Relaxed crystal structures

CaCuGe2O6 (C2/c), relaxed in r2SCAN:
{"group": "C2/c", "cell": {"a": 10.281, "b": 9.068, "c": 5.374, "beta": 107.52}, "sites": [["Ca", "4e", 0, 0.3031, 0.25], ["Cu", "4e", 0, 0.9044, 0.25], ["Ge", "8f", 0.2819, 0.0988, 0.2123], ["O", "8f", 0.1049, 0.0945, 0.1171], ["O", "8f", 0.3577, 0.2624, 0.3373], ["O", "8f", 0.3572, 0.0278, 0.9781]]}

Cs2CuO2 (Ibam), relaxed in r2SCAN:
{"group": "Ibam", "cell": {"a": 7.255, "b": 11.113, "c": 5.579}, "sites": [["Cu", "4a", 0, 0, 0.25], ["Cs", "8j", 0.1675, 0.347, 0], ["O", "8j", 0.1644, 0.0678, 0]]}

Ba3CuPdO5 (Imma), relaxed in r2SCAN:
{"group": "Imma", "cell": {"a": 7.862, "b": 4.024, "c": 22.5}, "sites": [["Cu", "4e", 0, 0.25, 0.0446], ["Pd", "4e", 0, 0.25, 0.4503], ["Ba", "8i", 0.2461, 0.25, 0.8745], ["Ba", "4e", 0, 0.25, 0.2487], ["O", "4e", 0, 0.25, 0.9608], ["O", "4e", 0, 0.25, 0.1295], ["O", "4e", 0, 0.25, 0.5407], ["O", "4e", 0, 0.25, 0.3618], ["O", "4d", 0.25, 0.25, 0.75]]}

Ba4CuO5 (P21/m), relaxed in r2SCAN:
{"group": "P2_1/m", "cell": {"a": 7.769, "b": 3.938, "c": 14.002, "beta": 97.92}, "sites": [["Cu", "2e", 0.0184, 0.25, 0.0737], ["Ba", "2e", 0.3102, 0.75, 0.1991], ["Ba", "2e", 0.7903, 0.75, 0.1994], ["Ba", "2e", 0.0994, 0.25, 0.3988], ["Ba", "2e", 0.6006, 0.25, 0.4014], ["O", "2e", 0.9846, 0.25, 0.9374], ["O", "2e", 0.0526, 0.25, 0.2101], ["O", "2e", 0.555, 0.25, 0.2145], ["O", "2e", 0.3465, 0.75, 0.392], ["O", "2e", 0.8498, 0.75, 0.3949]]}

Ba2CuPdO4 (Imma), relaxed in r2SCAN:
{"group": "Imma", "cell": {"a": 8.079, "b": 3.823, "c": 19.917}, "sites": [["Cu", "4e", 0, 0.25, 0.0512], ["Pd", "4e", 0, 0.25, 0.2509], ["Ba", "8i", 0.252, 0.25, 0.8507], ["O", "4e", 0, 0.25, 0.9556], ["O", "4e", 0, 0.25, 0.1465], ["O", "4e", 0, 0.25, 0.3521], ["O", "4c", 0.25, 0.25, 0.25]]}

Ba2Cu2PdO5 (Cmmm), relaxed in r2SCAN:
{"group": "Cmmm", "cell": {"a": 3.884, "b": 19.753, "c": 4.057}, "sites": [["Pd", "2a", 0, 0, 0], ["O", "2d", 0, 0, 0.5], ["O", "4i", 0, 0.1033, 0], ["Cu", "4i", 0, 0.1994, 0], ["O", "4i", 0, 0.295, 0], ["Ba", "4j", 0, 0.3974, 0.5]]}

Ba4CuO5 (P21/m), relaxed in r2SCAN:
{"group": "P2_1/m", "cell": {"a": 9.679, "b": 3.901, "c": 10.288, "beta": 90.31}, "sites": [["Cu", "2e", 0.0659, 0.25, 0.9202], ["Ba", "2e", 0.3468, 0.75, 0.8901], ["Ba", "2e", 0.0116, 0.75, 0.6656], ["Ba", "2e", 0.3375, 0.75, 0.2314], ["Ba", "2e", 0.6657, 0.75, 0.4466], ["O", "2e", 0.9485, 0.25, 0.0701], ["O", "2e", 0.1767, 0.25, 0.7637], ["O", "2e", 0.3676, 0.25, 0.0664], ["O", "2e", 0.5074, 0.25, 0.3483], ["O", "2e", 0.8407, 0.25, 0.5675]]}

Cs2CuHgO3 (Imma), relaxed in r2SCAN:
{"group": "Imma", "cell": {"a": 8.908, "b": 3.979, "c": 20.823}, "sites": [["Cu", "4e", 0, 0.25, 0.0502], ["Hg", "4e", 0, 0.25, 0.2366], ["Cs", "8i", 0.2678, 0.25, 0.875], ["O", "4e", 0, 0.25, 0.961], ["O", "4e", 0, 0.25, 0.1414], ["O", "4e", 0, 0.25, 0.3301]]}

CuSi2O5 (Imma), relaxed in r2SCAN:
{"group": "Imma", "cell": {"a": 12.945, "b": 5.406, "c": 8.887}, "sites": [["Cu", "4a", 0, 0, 0], ["Si", "8i", 0.2224, 0.25, 0.0741], ["O", "8i", 0.0984, 0.25, 0.0475], ["O", "8f", 0.2702, 0, 0], ["O", "4c", 0.25, 0.25, 0.25]]}

CuGeSiO5 (Imm2), relaxed in r2SCAN:
{"group": "Imm2", "cell": {"a": 5.598, "b": 11.763, "c": 8.374}, "sites": [["Cu", "4c", 0.2461, 0, 0], ["Ge", "4d", 0, 0.2456, 0.4965], ["Si", "4d", 0, 0.2212, 0.8634], ["O", "4d", 0, 0.1115, 0.9816], ["O", "4d", 0, 0.1761, 0.6799], ["O", "4d", 0, 0.3932, 0.5189], ["O", "8e", 0.241, 0.2961, 0.8952]]}

CuHgSi2O6 (Imma), relaxed in r2SCAN:
{"group": "Imma", "cell": {"a": 19.833, "b": 5.393, "c": 12.12}, "sites": [["Cu", "4a", 0, 0, 0], ["Hg", "4c", 0.25, 0.25, 0.25], ["Si", "8i", 0.1451, 0.25, 0.0554], ["O", "8i", 0.0644, 0.25, 0.0335], ["O", "8f", 0.1775, 0, 0], ["O", "8i", 0.1591, 0.25, 0.1869]]}

Ba4CuO5 (Immm), relaxed in r2SCAN:
{"group": "Immm", "cell": {"a": 3.857, "b": 4.033, "c": 24.085}, "sites": [["Cu", "2a", 0, 0, 0], ["Ba", "4i", 0, 0, 0.4211], ["Ba", "4i", 0, 0, 0.193], ["O", "2d", 0.5, 0, 0.5], ["O", "4i", 0, 0, 0.0805], ["O", "4i", 0, 0, 0.3058]]}

Ba4CuO5 (Cmcm), relaxed in r2SCAN:
{"group": "Cmcm", "cell": {"a": 3.925, "b": 49.798, "c": 3.964}, "sites": [["Cu", "4c", 0, 0.0203, 0.25], ["Ba", "4c", 0, 0.1117, 0.25], ["Ba", "4c", 0, 0.2223, 0.25], ["Ba", "4c", 0, 0.3331, 0.25], ["Ba", "4c", 0, 0.4446, 0.25], ["O", "4c", 0, 0.9825, 0.25], ["O", "4c", 0, 0.0585, 0.25], ["O", "4c", 0, 0.167, 0.25], ["O", "4c", 0, 0.2778, 0.25], ["O", "4c", 0, 0.3887, 0.25]]}
